Relaxed structures: P4/nmm CaHBr(001) on Fd-3m Si(100)

1 cell of CaHBr(001) on 1 of Si(100), with [010] along [011]; the film is strained by +0.0% and +0.0% in the plane and −0.1% along its normal. The learned potential PET-MAD placed the film on the substrate, for up to three pairs of terminations. DFT then relaxed up to 6 Å on each side of the interface, with the rest of the substrate held and the rest of the film rigid, and the same atoms of each slab alone.

The strained slab of P4/nmm CaHBr(001) alone (6 Br, 6 Ca and 6 H atoms), relaxed in r2SCAN+rVV10:
18
Lattice="3.8403 0 0 0 3.8403 0 0 0 34.56" pbc="T T F"
Br 0.494 3.826 6.769
Ca 2.415 1.906 8.123
H 0.494 1.905 9.411
H 2.415 3.824 9.412
Ca 0.495 3.824 10.706
Br 2.416 1.902 12.008
Br 0.496 3.822 14.678
Ca 2.416 1.902 15.989
H 0.496 1.902 17.281
H 2.416 3.822 17.281
Ca 0.496 3.822 18.573
Br 2.416 1.902 19.884
Br 0.496 3.822 22.554
Ca 2.409 1.904 23.854
H 0.491 1.902 25.148
H 2.413 3.826 25.147
Ca 0.493 3.825 26.435
Br 2.413 1.907 27.791
